Relaxed surfaces of La2Hf2O7 (Fd-3m)

Miller indices refer to the conventional cell with roughly a = 10.7 Å. A slab's termination, or an adsorbate's site, needn't be the most stable one. Unless it was free, the lattice is the bulk crystal's, which may come from another functional.

A (110) slab with F added as an adsorbate (FHf8La8O28, net moment 1 μB), relaxed in r2SCAN with the first 28 atoms held:
45
Lattice="7.6179 0 0 0 10.7733 0 0 0 23.2579" pbc="T T F"
La 1.904 3.218 6.649
O 3.89 4.085 6.847
O 7.537 4.085 6.847
Hf 1.904 7.988 6.77
O 0.464 6.897 7.064
O 3.345 6.897 7.064
O 1.904 1.446 8.209
O 1.904 9.125 8.316
Hf 3.887 5.319 8.373
Hf 7.539 5.319 8.373
O 5.713 1.7 8.62
O 1.904 4.581 8.605
O 5.713 9.528 8.585
O 5.713 6.074 8.665
La 3.916 0.133 8.787
La 7.511 0.133 8.787
O 4.152 4.04 10.036
O 7.275 4.04 10.036
O 0.343 6.733 10.036
O 3.466 6.733 10.036
La 1.904 2.693 10.379
Hf 5.713 2.693 10.379
Hf 1.904 8.08 10.379
La 5.713 8.08 10.379
O 4.152 1.347 10.722
O 7.275 1.347 10.722
O 0.343 9.427 10.722
O 3.466 9.427 10.722
La 0.097 5.511 12.003
La 3.712 5.511 12.004
O 1.905 0.679 12.076
O 1.905 4.145 12.123
O 1.904 7.078 12.133
O 5.713 9.993 12.189
Hf 0.067 0.005 12.367
Hf 3.743 0.005 12.366
O 5.714 3.701 12.361
O 5.713 6.908 12.547
O 4.234 1.428 13.718
O 7.193 1.428 13.719
O 0.125 9.342 13.866
O 3.685 9.344 13.869
Hf 5.714 2.588 13.974
La 5.714 8.66 14.078
F 5.713 3.847 15.482

A (110) slab with F added as an adsorbate (FHf8La8O28, net moment 1 μB), relaxed in HSE06+D4 with the first 28 atoms held:
45
Lattice="7.6179 0 0 0 10.7733 0 0 0 23.2579" pbc="T T F"
La 1.904 3.218 6.649
O 3.89 4.085 6.847
O 7.537 4.085 6.847
Hf 1.904 7.988 6.77
O 0.464 6.897 7.064
O 3.345 6.897 7.064
O 1.904 1.446 8.209
O 1.904 9.125 8.316
Hf 3.887 5.319 8.373
Hf 7.539 5.319 8.373
O 5.713 1.7 8.62
O 1.904 4.581 8.605
O 5.713 9.528 8.585
O 5.713 6.074 8.665
La 3.916 0.133 8.787
La 7.511 0.133 8.787
O 4.152 4.04 10.036
O 7.275 4.04 10.036
O 0.343 6.733 10.036
O 3.466 6.733 10.036
La 1.904 2.693 10.379
Hf 5.713 2.693 10.379
Hf 1.904 8.08 10.379
La 5.713 8.08 10.379
O 4.152 1.347 10.722
O 7.275 1.347 10.722
O 0.343 9.427 10.722
O 3.466 9.427 10.722
La 0.103 5.509 11.974
La 3.706 5.51 11.974
O 1.905 0.672 12.062
O 1.904 4.148 12.094
O 1.905 7.066 12.119
O 5.713 9.995 12.167
Hf 0.064 0.014 12.342
Hf 3.745 0.015 12.341
O 5.714 3.693 12.357
O 5.713 6.91 12.51
O 4.24 1.416 13.708
O 7.187 1.415 13.708
O 0.113 9.316 13.851
O 3.695 9.318 13.853
Hf 5.713 2.578 13.966
La 5.714 8.663 14.022
F 5.713 3.832 15.477
